Relaxed structures: P21/c LaTaO4(100) on F-43m AlAs(110)

1 cell of LaTaO4(100) on 2 of AlAs(110), with [010] along [001]; the film is strained by +2.8% and +1.9% in the plane and −1.8% along its normal. The learned potential PET-MAD placed the film on the substrate, for up to three pairs of terminations. DFT then relaxed up to 6 Å on each side of the interface, with the rest of the substrate held and the rest of the film rigid, and the same atoms of each slab alone.

The strained slab of P21/c LaTaO4(100) alone (12 La, 48 O and 12 Ta atoms), relaxed in r2SCAN+rVV10:
72
Lattice="0 5.6672 0 -8.0146 0 0 0 0 33.6" pbc="T T F"
O -4.019 0.972 6.686
O -0.012 3.901 6.688
O -7.681 1.129 7.028
O -3.673 3.746 7.024
La -1.747 2.388 7.433
La -5.747 2.483 7.441
Ta -7.829 5.203 8.035
Ta -3.82 5.338 8.037
O -5.864 4.887 8.123
O -1.855 5.657 8.123
O -4.296 1.444 9.138
O -0.303 3.432 9.143
O -7.627 0.588 9.788
O -3.626 4.278 9.78
O -2.038 2.026 10.678
Ta -7.937 2.349 10.717
Ta -3.929 2.522 10.726
O -6.046 2.846 10.662
O -4.238 1.068 11.953
O -0.204 3.785 11.971
La -6.13 5.18 11.959
La -2.116 5.366 11.984
O -7.954 1.115 12.296
O -3.938 3.757 12.298
O -2.236 0.936 13.964
O -6.255 3.957 13.965
O -5.941 0.97 14.303
La -0.055 2.355 14.278
La -4.058 2.536 14.308
O -1.967 3.937 14.3
Ta -6.069 5.183 15.541
O -0.162 0.062 15.552
O -4.189 4.822 15.571
Ta -2.045 5.376 15.557
O -2.68 1.461 16.411
O -6.706 3.427 16.419
O -5.973 0.593 17.174
O -1.94 4.293 17.172
O -0.464 1.995 18.046
Ta -6.582 2.347 18.039
O -4.458 2.869 18.036
Ta -2.561 2.53 18.053
O -2.687 1.068 19.281
O -6.668 3.785 19.299
La -4.579 5.18 19.288
La -0.565 5.366 19.312
O -6.403 1.115 19.624
O -2.387 3.757 19.626
O -0.685 0.936 21.292
O -4.705 3.957 21.294
O -4.391 0.97 21.631
La -6.519 2.355 21.607
La -2.508 2.536 21.636
O -0.416 3.937 21.628
O -6.624 0.052 22.921
O -2.618 4.839 22.935
Ta -4.524 5.163 22.876
Ta -0.515 5.4 22.884
O -1.053 1.42 23.817
O -5.053 3.478 23.823
O -4.388 0.643 24.452
O -0.375 4.255 24.457
O -6.821 2.065 25.479
O -2.813 2.82 25.481
Ta -4.896 2.388 25.564
Ta -0.887 2.504 25.569
La -2.946 5.259 26.147
La -6.949 5.302 26.161
O -0.988 0.901 26.57
O -4.994 3.987 26.575
O -4.656 1.095 26.917
O -0.645 3.79 26.922
